Relaxed point defects in Tm2TiO5 (Pnma)

Each is one defect in a periodic cell, named by the atoms that it adds and removes. Nearby atoms may have rearranged, and its site needn't be the most stable one. Unless it was free, the lattice is the bulk crystal's, which may come from another functional.

One interstitial Ni atom (NiO60Ti12Tm24), loosely relaxed in HSE06:
97
Lattice="10.1788 0 0 0 10.8595 0 0 0 11.119" pbc="T T T"
Ni 0.207 7.222 0.172
O 2.294 0.907 0.499
O 2.294 4.537 0.495
O 2.271 8.116 0.49
Tm 3.711 2.719 0.619
Tm 3.722 6.329 0.615
Tm 3.729 9.972 0.63
O 5.043 0.897 1.163
O 5.041 4.523 1.16
O 7.782 4.523 1.248
Ti 8.401 6.372 1.217
O 4.997 8.151 1.157
O 7.777 0.895 1.275
Ti 8.452 2.719 1.295
O 7.667 8.156 1.254
Ti 8.445 9.939 1.302
O 10.175 2.72 1.699
O 10.177 6.325 1.767
O 10.159 9.987 1.754
Tm 1.22 0.915 2.496
O 2.535 2.721 2.542
Tm 1.229 4.526 2.503
O 2.538 9.966 2.547
O 2.529 6.348 2.556
Tm 1.236 8.182 2.556
O 7.624 2.717 2.996
Tm 6.339 4.537 3.046
O 7.63 6.347 3
O 7.619 9.943 3.004
Tm 6.325 0.905 3.056
Tm 6.307 8.135 3.06
O 5.09 2.716 3.852
O 5.089 6.324 3.852
O 5.092 9.969 3.862
Ti 3.368 2.72 4.245
Ti 3.365 6.33 4.244
O 2.687 0.915 4.272
O 2.689 4.525 4.274
O 2.713 8.156 4.29
Ti 3.371 9.972 4.253
O 10.141 0.903 4.397
O 10.14 4.528 4.39
O 10.146 8.155 4.397
Tm 8.814 2.715 4.927
Tm 8.8 6.334 4.92
Tm 8.81 9.956 4.929
O 7.396 0.902 5.044
O 7.396 4.523 5.048
O 7.393 8.146 5.054
O 2.797 6.329 6.05
O 2.803 2.716 6.056
O 2.808 9.974 6.056
Tm 1.388 0.911 6.18
Tm 1.382 4.528 6.183
Tm 1.391 8.144 6.171
O 0.058 2.711 6.724
O 0.055 6.346 6.741
O 7.513 2.707 6.825
O 7.497 6.327 6.837
O 0.066 9.942 6.751
O 7.515 9.958 6.83
Ti 6.837 0.905 6.852
Ti 6.835 4.519 6.856
Ti 6.848 8.143 6.863
O 5.112 0.907 7.24
O 5.111 4.519 7.251
O 5.126 8.153 7.265
Tm 3.873 2.719 8.046
Tm 3.89 6.329 8.032
Tm 3.895 9.972 8.031
O 2.578 0.91 8.109
O 2.576 4.523 8.102
O 2.587 8.157 8.066
O 7.666 0.897 8.558
Tm 8.97 2.708 8.614
O 7.662 4.505 8.556
Tm 8.949 6.308 8.643
O 7.692 8.148 8.558
Tm 8.955 9.965 8.626
O 0.025 0.897 9.418
O 0.022 4.5 9.387
O 0.021 8.085 9.561
Ti 1.747 0.924 9.809
O 2.408 2.727 9.838
Ti 1.742 4.548 9.802
O 2.465 6.342 9.802
Ti 1.817 8.176 9.776
O 2.448 9.967 9.836
O 5.131 2.697 9.939
O 5.117 6.332 9.929
O 5.145 9.97 9.935
Tm 6.479 0.903 10.491
Tm 6.447 4.506 10.481
Tm 6.431 8.151 10.465
O 7.888 2.703 10.604
O 7.738 6.318 10.567
O 7.895 9.956 10.606

One interstitial Fe atom (FeO60Ti12Tm24, charge +2, atomic moments summing to 3.8 μB), loosely relaxed in r2SCAN:
97
Lattice="10.1788 0 0 0 10.8595 0 0 0 11.119" pbc="T T T"
O 2.29 0.907 0.525
O 2.287 4.525 0.525
O 2.328 8.147 0.529
Tm 3.706 2.72 0.65
Tm 3.704 6.288 0.678
Tm 3.709 10 0.678
O 5.08 8.141 1.132
O 5.034 0.919 1.175
O 5.038 4.518 1.175
O 7.747 0.914 1.253
Ti 8.458 2.716 1.303
O 7.746 4.518 1.254
O 7.888 8.147 1.277
Ti 8.447 6.259 1.39
Ti 8.448 10.033 1.392
O 0.007 2.717 1.715
O 0.007 6.325 1.749
O 0.009 9.969 1.756
Tm 1.229 0.921 2.525
Tm 1.229 4.513 2.525
Tm 1.236 8.145 2.548
O 2.542 2.717 2.566
O 2.527 6.333 2.565
O 2.528 9.959 2.564
O 7.621 2.715 2.998
O 7.6 6.339 3.038
O 7.601 9.953 3.039
Tm 6.283 0.923 3.076
Tm 6.283 4.507 3.078
Tm 6.287 8.148 3.083
O 5.096 6.343 3.839
O 5.095 9.95 3.843
O 5.106 2.715 3.872
O 2.691 0.908 4.3
Ti 3.371 2.717 4.274
O 2.691 4.524 4.301
Ti 3.366 6.33 4.266
O 2.692 8.146 4.294
Ti 3.366 9.962 4.266
O 10.126 0.906 4.395
O 10.125 4.526 4.395
O 10.127 8.147 4.401
Tm 8.811 2.714 4.925
Tm 8.812 6.332 4.931
Tm 8.812 9.961 4.93
O 7.377 0.906 5.044
O 7.378 4.526 5.044
O 7.366 8.147 5.069
O 2.801 2.716 6.082
O 2.813 6.34 6.079
O 2.813 9.952 6.079
Tm 1.391 0.922 6.186
Tm 1.391 4.511 6.188
Tm 1.405 8.146 6.174
O 0.054 2.716 6.733
O 0.077 6.333 6.72
O 0.076 9.959 6.72
Ti 6.809 0.925 6.843
O 7.503 2.716 6.829
Ti 6.81 4.508 6.844
O 7.515 6.326 6.833
O 7.515 9.967 6.833
Ti 6.881 8.146 6.897
O 5.08 0.919 7.253
O 5.081 4.514 7.252
O 5.181 8.146 7.439
Tm 3.878 6.305 8.035
Tm 3.877 9.986 8.035
O 2.557 0.91 8.116
Tm 3.87 2.717 8.056
O 2.557 4.523 8.116
O 2.609 8.146 8.105
Tm 8.984 6.222 8.504
Tm 8.983 10.068 8.504
O 7.643 0.916 8.568
Tm 8.97 2.719 8.622
O 7.642 4.517 8.568
O 7.805 8.146 8.605
O 0.005 0.912 9.409
O 0.007 4.522 9.412
O 0.097 8.138 9.425
Ti 1.742 0.916 9.825
Ti 1.745 4.516 9.826
Ti 1.873 8.145 9.832
O 2.428 2.716 9.859
O 2.46 6.328 9.859
O 5.141 6.301 9.948
O 2.457 9.965 9.86
O 5.141 9.992 9.946
O 5.163 2.715 9.958
Tm 6.193 8.146 10.349
Tm 6.456 0.938 10.48
Tm 6.456 4.494 10.478
O 7.892 2.716 10.608
O 7.957 6.417 10.608
O 7.96 9.875 10.608
Fe 8.961 8.148 10.723

One interstitial Fe atom (FeO60Ti12Tm24, charge +4, atomic moments summing to 3.8 μB), loosely relaxed in r2SCAN:
97
Lattice="10.1788 0 0 0 10.8595 0 0 0 11.119" pbc="T T T"
O 2.271 0.913 0.534
O 2.271 4.519 0.534
O 2.322 8.146 0.538
Tm 3.684 2.716 0.672
Tm 3.682 6.264 0.692
Tm 3.682 10.028 0.692
O 5.099 8.146 1.058
O 8 8.146 1.108
O 5.036 0.931 1.175
O 7.755 0.888 1.229
O 5.035 4.501 1.175
O 7.755 4.544 1.229
Ti 8.459 2.716 1.292
Ti 8.496 6.225 1.442
Ti 8.496 10.067 1.442
O 0.001 2.716 1.711
O 0.017 6.304 1.837
O 0.017 9.988 1.836
Tm 1.232 0.937 2.544
Tm 1.232 4.495 2.544
O 2.55 2.717 2.579
O 2.523 6.327 2.57
Tm 1.246 8.146 2.57
O 2.523 9.965 2.57
O 7.612 2.716 2.973
O 7.584 6.425 3.006
O 7.584 9.866 3.005
Tm 6.262 0.923 3.073
Tm 6.262 4.509 3.073
Tm 6.153 8.146 3.09
O 5.078 6.323 3.819
O 5.078 9.969 3.819
O 5.116 2.716 3.867
O 2.682 0.915 4.31
Ti 3.38 2.716 4.281
O 2.682 4.518 4.31
Ti 3.353 6.315 4.267
O 2.698 8.146 4.29
Ti 3.353 9.977 4.267
O 10.099 0.907 4.395
O 10.099 4.525 4.395
O 10.095 8.146 4.408
Tm 8.79 2.716 4.923
Tm 8.816 6.33 4.916
Tm 8.816 9.962 4.916
O 7.363 0.868 5.044
O 7.363 4.564 5.044
O 7.217 8.146 5.077
O 2.798 2.716 6.084
O 2.817 6.345 6.08
O 2.817 9.947 6.08
Tm 1.382 0.937 6.179
Tm 1.382 4.496 6.179
Tm 1.415 8.146 6.159
O 0.025 2.716 6.717
O 0.1 6.334 6.686
O 0.1 9.958 6.687
Ti 6.8 0.91 6.845
O 7.45 2.716 6.827
Ti 6.8 4.523 6.845
O 7.56 6.376 6.863
Ti 6.865 8.146 6.885
O 7.559 9.916 6.864
O 5.076 0.899 7.252
O 5.076 4.534 7.251
O 5.232 8.146 7.688
Tm 3.862 2.716 8.038
Tm 3.813 6.283 8.033
Tm 3.813 10.009 8.033
O 2.537 0.924 8.117
O 2.537 4.509 8.117
O 2.559 8.146 8.132
Tm 9.078 6.164 8.453
Tm 9.077 10.128 8.453
O 7.637 0.891 8.571
Tm 8.954 2.716 8.61
O 7.637 4.542 8.571
O 7.776 8.146 8.769
O 0.005 0.953 9.381
O 0.005 4.479 9.381
O 10.178 8.146 9.51
Ti 1.735 0.936 9.833
Ti 1.735 4.497 9.833
O 2.451 2.716 9.868
O 5.096 6.219 9.942
O 2.402 6.328 9.87
Ti 1.818 8.146 9.868
O 2.402 9.964 9.869
O 5.095 10.074 9.941
O 5.157 2.717 9.95
Tm 5.918 8.147 10.115
Tm 6.399 0.992 10.46
Tm 6.399 4.442 10.46
Fe 8.631 8.146 10.521
O 7.866 2.717 10.607
O 8.224 6.403 10.583
O 8.222 9.889 10.582

One interstitial Fe atom (FeO60Ti12Tm24, atomic moments summing to 2.1 μB), loosely relaxed in r2SCAN:
97
Lattice="10.1788 0 0 0 10.8595 0 0 0 11.119" pbc="T T T"
O 2.29 0.914 0.529
O 2.289 4.518 0.529
O 2.339 8.146 0.548
Tm 3.726 2.717 0.633
Tm 3.714 6.313 0.659
Tm 3.714 9.979 0.659
O 5.047 0.909 1.166
O 7.785 0.916 1.244
O 5.047 4.524 1.167
O 7.785 4.517 1.244
O 5.035 8.145 1.16
O 7.759 8.146 1.207
Ti 8.479 2.716 1.295
Ti 8.527 6.318 1.334
Ti 8.526 9.974 1.334
O 0.034 2.716 1.733
O 0.026 6.233 1.982
O 0.027 10.059 1.977
Tm 1.204 8.146 2.497
Tm 1.257 0.928 2.555
O 2.606 2.716 2.573
Tm 1.257 4.504 2.555
O 2.575 6.328 2.567
O 2.575 9.964 2.566
Tm 6.335 0.905 3.041
O 7.641 2.716 2.995
Tm 6.335 4.528 3.041
O 7.602 6.36 3.004
O 7.603 9.932 3.004
Tm 6.308 8.146 3.051
O 5.136 2.716 3.885
O 5.112 6.339 3.871
O 5.112 9.952 3.87
O 2.713 0.909 4.324
Ti 3.404 2.716 4.288
O 2.713 4.524 4.324
Ti 3.379 6.34 4.272
O 2.684 8.146 4.296
Ti 3.379 9.952 4.272
O 10.15 0.94 4.434
O 10.15 4.491 4.435
O 10.134 8.146 4.408
Tm 8.819 2.716 4.926
Tm 8.82 6.332 4.883
Tm 8.82 9.96 4.883
O 7.391 0.909 5.022
O 7.392 4.524 5.022
O 7.391 8.146 5.038
O 2.806 2.716 6.1
O 2.798 6.345 6.09
O 2.798 9.947 6.089
Tm 1.393 0.916 6.203
Tm 1.393 4.516 6.203
Tm 1.389 8.146 6.184
O 0.058 6.33 6.711
O 0.058 9.962 6.712
Ti 6.799 0.916 6.82
O 0.059 2.716 6.756
O 7.494 2.716 6.806
Ti 6.799 4.516 6.82
O 7.488 6.324 6.793
Ti 6.825 8.146 6.839
O 7.488 9.968 6.793
O 5.068 0.909 7.237
O 5.068 4.524 7.237
O 5.096 8.146 7.307
O 2.565 0.902 8.137
Tm 3.875 2.716 8.073
O 2.565 4.53 8.137
Tm 3.855 6.335 8.061
O 2.546 8.146 8.138
Tm 3.855 9.957 8.06
O 7.628 0.92 8.538
O 7.628 4.513 8.539
Tm 8.937 6.267 8.514
O 7.685 8.146 8.53
Tm 8.936 10.025 8.514
Tm 8.954 2.716 8.607
O 10.172 0.906 9.402
O 10.172 4.526 9.402
O 10.171 8.147 9.35
Ti 1.725 0.911 9.836
Ti 1.725 4.522 9.836
O 2.414 2.716 9.86
O 5.162 2.715 9.949
O 2.406 6.339 9.878
O 5.136 6.322 9.945
Ti 1.752 8.146 9.877
O 2.407 9.953 9.878
O 5.134 9.972 9.943
Tm 6.335 8.148 10.433
Tm 6.493 0.912 10.492
Tm 6.492 4.519 10.492
O 7.906 2.716 10.589
O 7.925 6.362 10.557
O 7.926 9.93 10.557
Fe 9.045 8.146 10.852

One interstitial Fe atom (FeO60Ti12Tm24, charge +1, atomic moments summing to 2.9 μB), loosely relaxed in r2SCAN:
97
Lattice="10.1788 0 0 0 10.8595 0 0 0 11.119" pbc="T T T"
O 2.288 0.906 0.52
O 2.288 4.526 0.52
O 2.319 8.146 0.528
Tm 3.711 2.716 0.641
Tm 3.714 6.313 0.658
Tm 3.714 9.979 0.658
O 5.034 0.912 1.172
O 5.034 4.521 1.172
O 5.058 8.146 1.17
O 7.745 0.919 1.258
Ti 8.455 2.716 1.301
O 7.744 4.513 1.258
O 7.822 8.146 1.28
Ti 8.455 6.277 1.369
Ti 8.456 10.015 1.369
O 0.007 2.716 1.718
O 0.015 6.322 1.779
O 0.015 9.97 1.779
Tm 1.235 0.915 2.522
Tm 1.235 4.517 2.522
Tm 1.243 8.146 2.536
O 2.549 2.716 2.563
O 2.546 6.332 2.564
O 2.547 9.96 2.564
O 7.621 2.716 3.002
O 7.596 6.335 3.035
O 7.596 9.957 3.035
Tm 6.294 0.918 3.07
Tm 6.294 4.514 3.07
Tm 6.297 8.146 3.086
O 5.106 2.716 3.878
O 5.101 6.337 3.869
O 5.101 9.954 3.869
O 2.69 0.909 4.304
Ti 3.372 2.716 4.275
O 2.69 4.524 4.303
Ti 3.369 6.332 4.273
O 2.691 8.146 4.3
Ti 3.369 9.96 4.273
O 10.131 0.913 4.394
O 10.132 4.52 4.395
O 10.133 8.146 4.4
Tm 8.809 2.717 4.923
Tm 8.809 6.33 4.921
Tm 8.81 9.962 4.921
O 7.382 0.913 5.04
O 7.382 4.52 5.04
O 7.389 8.146 5.056
O 2.8 2.716 6.085
O 2.805 6.339 6.084
O 2.805 9.953 6.084
Tm 1.387 0.915 6.192
Tm 1.388 4.518 6.193
Tm 1.395 8.146 6.185
O 0.057 2.716 6.733
O 0.064 6.331 6.716
O 0.064 9.962 6.716
Ti 6.81 0.92 6.841
O 7.504 2.716 6.826
Ti 6.81 4.512 6.841
O 7.501 6.325 6.818
O 7.501 9.967 6.818
Ti 6.846 8.146 6.869
O 5.079 0.915 7.252
O 5.079 4.518 7.252
O 5.123 8.146 7.326
O 2.566 0.906 8.119
Tm 3.873 2.716 8.061
O 2.566 4.527 8.119
Tm 3.882 6.324 8.05
O 2.592 8.146 8.114
Tm 3.882 9.969 8.05
Tm 8.962 6.267 8.526
Tm 8.962 10.025 8.525
O 7.64 0.913 8.562
Tm 8.965 2.716 8.616
O 7.64 4.52 8.562
O 7.721 8.146 8.567
O 0.051 8.146 9.34
O 0.005 0.906 9.396
O 0.005 4.527 9.396
Ti 1.738 0.911 9.822
Ti 1.738 4.522 9.822
Ti 1.808 8.146 9.829
O 2.423 2.716 9.855
O 2.443 6.335 9.859
O 2.443 9.958 9.859
O 5.164 2.717 9.956
O 5.161 6.324 9.953
O 5.161 9.968 9.952
Tm 6.343 8.146 10.443
Tm 6.471 0.923 10.483
Tm 6.471 4.51 10.483
O 7.901 2.716 10.601
O 7.968 6.387 10.6
O 7.969 9.905 10.6
Fe 9.088 8.146 10.873

One interstitial Fe atom (FeO60Ti12Tm24, charge +3, atomic moments summing to 4.8 μB), loosely relaxed in r2SCAN:
97
Lattice="10.1788 0 0 0 10.8595 0 0 0 11.119" pbc="T T T"
O 2.305 0.908 0.528
O 2.305 4.524 0.528
O 2.367 8.146 0.533
Tm 3.704 2.717 0.65
Tm 3.722 6.278 0.683
Tm 3.722 10.014 0.683
O 5.196 8.145 1.05
O 5.042 0.926 1.184
O 7.743 0.918 1.23
O 5.042 4.507 1.184
O 7.743 4.514 1.231
Ti 8.467 2.716 1.291
Ti 8.487 6.207 1.438
O 8.282 8.146 1.372
Ti 8.487 10.085 1.438
O 0.015 2.716 1.71
O 0.042 6.24 1.738
O 0.042 10.052 1.737
Tm 1.249 0.938 2.532
Tm 1.249 4.495 2.532
Tm 1.221 8.146 2.538
O 2.569 2.717 2.572
O 2.526 6.339 2.561
O 2.526 9.953 2.561
O 7.627 2.716 2.985
O 7.601 6.338 3.033
O 7.601 9.953 3.033
Tm 6.273 0.931 3.078
Tm 6.274 4.501 3.078
Tm 6.272 8.146 3.066
O 5.092 6.359 3.811
O 5.092 9.932 3.811
O 5.123 2.716 3.889
O 2.707 0.907 4.303
Ti 3.385 2.716 4.282
O 2.707 4.525 4.303
Ti 3.364 6.334 4.255
O 2.674 8.146 4.284
Ti 3.364 9.958 4.255
O 10.124 0.907 4.397
O 10.124 4.525 4.397
O 10.112 8.146 4.393
Tm 8.804 2.717 4.925
Tm 8.813 6.326 4.932
Tm 8.813 9.965 4.932
O 7.373 4.534 5.05
O 7.373 0.899 5.05
O 7.325 8.146 5.071
O 2.793 2.716 6.082
O 2.816 6.35 6.073
O 2.816 9.942 6.073
Tm 1.391 0.928 6.178
Tm 1.39 4.505 6.178
Tm 1.408 8.146 6.161
O 0.044 2.716 6.731
O 0.081 6.333 6.715
O 0.08 9.959 6.715
Ti 6.798 0.925 6.845
O 7.484 2.716 6.839
Ti 6.799 4.508 6.845
O 7.524 6.338 6.84
O 7.524 9.954 6.841
Ti 6.893 8.146 6.9
O 5.069 0.918 7.245
O 5.069 4.515 7.245
O 5.25 8.146 7.667
Tm 3.835 6.282 8.035
Tm 3.835 10.01 8.035
O 2.532 0.918 8.12
Tm 3.857 2.716 8.056
O 2.532 4.515 8.12
O 2.589 8.146 8.118
Tm 9.021 6.192 8.476
Tm 9.021 10.1 8.476
O 7.639 0.901 8.572
Tm 8.962 2.717 8.627
O 7.638 4.531 8.572
O 7.848 8.146 8.624
O 10.168 0.915 9.432
O 10.168 4.518 9.432
O 0.055 8.146 9.497
Ti 1.732 0.922 9.841
Ti 1.732 4.511 9.841
O 2.42 2.716 9.866
O 5.095 6.237 9.928
O 2.423 6.328 9.866
Ti 1.86 8.146 9.852
O 2.423 9.964 9.867
O 5.095 10.055 9.928
O 5.156 2.716 9.954
Tm 6.048 8.146 10.093
Tm 6.427 0.957 10.473
Tm 6.427 4.476 10.473
O 7.883 2.717 10.601
O 7.927 6.476 10.631
O 7.926 9.816 10.631
Fe 8.8 8.146 10.653

One interstitial Fe atom (FeO60Ti12Tm24, charge +4, atomic moments summing to 3.8 μB), loosely relaxed in HSE06:
97
Lattice="10.1788 0 0 0 10.8595 0 0 0 11.119" pbc="T T T"
O 2.268 0.914 0.519
O 2.268 4.519 0.519
O 2.319 8.146 0.52
Tm 3.678 2.716 0.663
Tm 3.674 6.26 0.683
Tm 3.674 10.032 0.683
O 5.099 8.146 1.057
O 8.044 8.146 1.109
O 5.033 0.931 1.172
O 7.758 0.884 1.234
O 5.033 4.502 1.171
O 7.758 4.548 1.234
Ti 8.447 2.716 1.299
Ti 8.496 6.223 1.452
Ti 8.496 10.069 1.452
O 10.156 2.716 1.705
O 0.002 6.296 1.847
O 0.002 9.996 1.846
Tm 1.228 0.938 2.537
Tm 1.228 4.495 2.537
O 2.538 2.716 2.574
O 2.516 6.326 2.569
Tm 1.244 8.146 2.563
O 2.515 9.966 2.569
O 7.602 2.716 2.973
O 7.584 6.427 3.006
O 7.584 9.865 3.006
Tm 6.263 0.922 3.078
Tm 6.263 4.511 3.078
Tm 6.155 8.146 3.104
O 5.063 6.326 3.829
O 5.063 9.967 3.829
O 5.095 2.716 3.865
O 2.68 0.915 4.298
Ti 3.371 2.716 4.27
O 2.68 4.518 4.298
Ti 3.345 6.315 4.261
O 2.696 8.146 4.281
Ti 3.345 9.977 4.261
O 10.103 0.907 4.396
O 10.103 4.525 4.397
O 10.104 8.146 4.409
Tm 8.79 2.716 4.928
Tm 8.82 6.33 4.924
Tm 8.82 9.962 4.924
O 7.364 0.867 5.057
O 7.364 4.566 5.057
O 7.222 8.146 5.098
O 2.797 2.716 6.069
O 2.812 6.343 6.068
O 2.812 9.949 6.068
Tm 1.38 0.939 6.17
Tm 1.38 4.494 6.17
Tm 1.413 8.146 6.155
O 0.021 2.716 6.716
O 0.096 6.328 6.689
O 0.095 9.964 6.689
O 7.449 2.716 6.837
Ti 6.809 0.91 6.853
Ti 6.809 4.522 6.853
O 7.565 6.379 6.876
Ti 6.875 8.146 6.897
O 7.564 9.913 6.877
O 5.096 0.896 7.249
O 5.096 4.537 7.249
O 5.25 8.146 7.686
Tm 3.861 2.716 8.029
Tm 3.811 6.282 8.022
Tm 3.811 10.011 8.022
O 2.544 0.924 8.113
O 2.545 4.509 8.113
O 2.569 8.146 8.132
Tm 9.085 6.168 8.463
Tm 9.085 10.125 8.463
O 7.649 0.89 8.572
Tm 8.952 2.716 8.617
O 7.649 4.543 8.572
O 7.786 8.146 8.785
O 0.019 0.953 9.382
O 0.019 4.479 9.382
O 0.009 8.146 9.517
Ti 1.739 0.936 9.822
Ti 1.739 4.497 9.822
O 2.447 2.716 9.856
O 5.085 6.22 9.941
O 2.398 6.328 9.856
Ti 1.819 8.146 9.858
O 2.397 9.964 9.856
O 5.084 10.072 9.94
O 5.152 2.716 9.953
Tm 5.913 8.147 10.12
Tm 6.394 0.993 10.465
Tm 6.394 4.44 10.465
Fe 8.64 8.146 10.522
O 7.86 2.716 10.617
O 8.235 6.416 10.594
O 8.234 9.875 10.594

One interstitial Fe atom (FeO60Ti12Tm24, charge +3, atomic moments summing to 2.9 μB), relaxed in HSE06:
97
Lattice="10.1788 0 0 0 10.8595 0 0 0 11.119" pbc="T T T"
O 2.27 0.911 0.516
O 2.27 4.521 0.516
O 2.276 8.146 0.512
Tm 3.691 2.716 0.657
Tm 3.679 6.282 0.67
Tm 3.679 10.01 0.67
O 5.064 8.146 1.072
O 7.915 8.146 1.141
O 5.035 0.922 1.174
O 5.035 4.51 1.173
O 7.758 0.891 1.255
Ti 8.455 2.716 1.312
O 7.758 4.541 1.255
Ti 8.49 6.232 1.448
Ti 8.491 10.061 1.449
O 10.166 2.716 1.715
O 10.171 6.302 1.887
O 10.171 9.99 1.888
Tm 1.239 0.932 2.539
Tm 1.238 4.501 2.539
O 2.548 2.717 2.573
O 2.531 6.329 2.566
Tm 1.247 8.146 2.561
O 2.531 9.963 2.566
O 7.606 2.716 2.983
O 7.578 6.399 3.02
O 7.577 9.893 3.02
Tm 6.272 0.92 3.084
Tm 6.272 4.512 3.083
Tm 6.204 8.146 3.095
O 5.075 6.335 3.849
O 5.075 9.957 3.849
O 5.097 2.716 3.872
O 2.692 0.911 4.3
Ti 3.374 2.716 4.273
O 2.692 4.522 4.3
Ti 3.356 6.322 4.265
O 2.697 8.146 4.287
Ti 3.356 9.97 4.265
O 10.122 0.917 4.399
O 10.122 4.516 4.399
O 10.12 8.146 4.412
Tm 8.806 2.716 4.932
Tm 8.821 6.334 4.926
Tm 8.821 9.958 4.926
O 7.374 0.887 5.054
O 7.374 4.546 5.053
O 7.298 8.146 5.096
O 2.809 2.716 6.072
O 2.825 6.344 6.072
O 2.825 9.948 6.072
Tm 1.386 0.933 6.177
Tm 1.386 4.499 6.176
Tm 1.409 8.146 6.164
O 0.041 2.716 6.72
O 0.101 6.324 6.687
O 0.101 9.968 6.687
O 7.479 2.716 6.843
Ti 6.822 0.912 6.856
Ti 6.822 4.52 6.856
O 7.555 6.349 6.854
Ti 6.896 8.146 6.921
O 7.554 9.943 6.854
O 5.106 0.9 7.252
O 5.106 4.532 7.252
O 5.248 8.146 7.646
Tm 3.878 2.716 8.035
Tm 3.838 6.296 8.031
Tm 3.838 9.996 8.031
O 2.569 0.92 8.113
O 2.569 4.513 8.113
O 2.579 8.146 8.125
Tm 9.07 6.207 8.471
Tm 9.07 10.085 8.471
O 7.652 0.892 8.58
Tm 8.964 2.716 8.615
O 7.652 4.54 8.58
O 7.798 8.146 8.675
O 0.04 0.95 9.358
O 0.04 4.482 9.358
O 0.007 8.146 9.413
Ti 1.75 0.929 9.814
Ti 1.75 4.503 9.814
O 2.417 6.333 9.849
Ti 1.787 8.146 9.833
O 2.417 9.958 9.849
O 2.461 2.716 9.852
O 5.128 6.244 9.947
O 5.128 10.048 9.948
O 5.175 2.716 9.959
Tm 6.028 8.146 10.169
Tm 6.425 0.981 10.476
Tm 6.426 4.451 10.476
O 7.886 2.716 10.626
O 8.288 6.389 10.617
Fe 8.669 8.146 10.606
O 8.291 9.904 10.618

One interstitial Fe atom (FeO60Ti12Tm24, charge +2, atomic moments summing to 3.8 μB), loosely relaxed in HSE06:
97
Lattice="10.1788 0 0 0 10.8595 0 0 0 11.119" pbc="T T T"
O 2.287 0.905 0.509
O 2.286 4.527 0.509
O 2.316 8.146 0.512
Tm 3.704 2.717 0.638
Tm 3.703 6.29 0.67
Tm 3.703 10.001 0.669
O 5.076 8.145 1.141
O 5.034 0.914 1.173
O 5.035 4.518 1.174
O 7.739 0.913 1.267
Ti 8.443 2.716 1.312
O 7.74 4.52 1.267
O 7.9 8.147 1.307
Ti 8.432 6.257 1.405
Ti 8.432 10.036 1.406
O 10.16 2.716 1.71
O 10.161 6.325 1.736
O 10.16 9.969 1.74
Tm 1.224 0.92 2.513
Tm 1.224 4.512 2.512
Tm 1.231 8.147 2.542
O 2.528 2.717 2.559
O 2.513 6.334 2.562
O 2.514 9.959 2.561
O 7.607 2.716 3.002
O 7.588 6.332 3.043
O 7.587 9.961 3.044
Tm 6.275 0.926 3.087
Tm 6.275 4.507 3.087
Tm 6.287 8.146 3.098
O 5.072 6.342 3.849
O 5.073 9.95 3.849
O 5.082 2.717 3.873
O 2.686 0.908 4.287
Ti 3.356 2.717 4.262
O 2.686 4.525 4.287
Ti 3.353 6.33 4.259
O 2.684 8.146 4.286
Ti 3.353 9.962 4.258
O 10.127 0.906 4.391
O 10.127 4.528 4.39
O 10.132 8.146 4.402
Tm 8.811 2.717 4.93
Tm 8.814 6.33 4.937
Tm 8.814 9.962 4.938
O 7.378 0.907 5.057
O 7.378 4.527 5.057
O 7.371 8.146 5.084
O 2.798 2.716 6.067
O 2.812 6.339 6.068
O 2.811 9.953 6.068
Tm 1.389 0.922 6.178
Tm 1.388 4.511 6.178
Tm 1.402 8.146 6.175
O 0.051 2.716 6.729
O 0.071 6.328 6.716
O 0.071 9.965 6.716
O 7.506 2.716 6.84
O 7.52 6.325 6.846
O 7.52 9.967 6.845
Ti 6.821 0.926 6.852
Ti 6.822 4.507 6.852
Ti 6.893 8.146 6.908
O 5.102 0.917 7.249
O 5.102 4.516 7.249
O 5.207 8.146 7.447
Tm 3.872 2.717 8.047
Tm 3.886 6.305 8.028
Tm 3.885 9.987 8.028
O 2.569 0.91 8.111
O 2.569 4.523 8.111
O 2.631 8.146 8.103
Tm 8.994 6.231 8.512
Tm 8.992 10.062 8.511
O 7.655 0.914 8.571
Tm 8.975 2.716 8.628
O 7.655 4.519 8.572
O 7.812 8.146 8.61
O 0.026 0.908 9.407
O 0.026 4.524 9.407
O 0.125 8.142 9.403
Ti 1.751 0.913 9.813
O 2.426 2.716 9.846
Ti 1.751 4.518 9.813
O 2.467 6.329 9.847
Ti 1.882 8.145 9.815
O 2.465 9.963 9.846
O 5.161 2.715 9.958
O 5.145 6.308 9.953
O 5.144 9.985 9.952
Tm 6.203 8.147 10.37
Tm 6.455 0.937 10.486
Tm 6.455 4.495 10.486
O 7.892 2.716 10.62
O 7.966 6.416 10.63
O 7.969 9.877 10.63
Fe 8.998 8.147 10.733
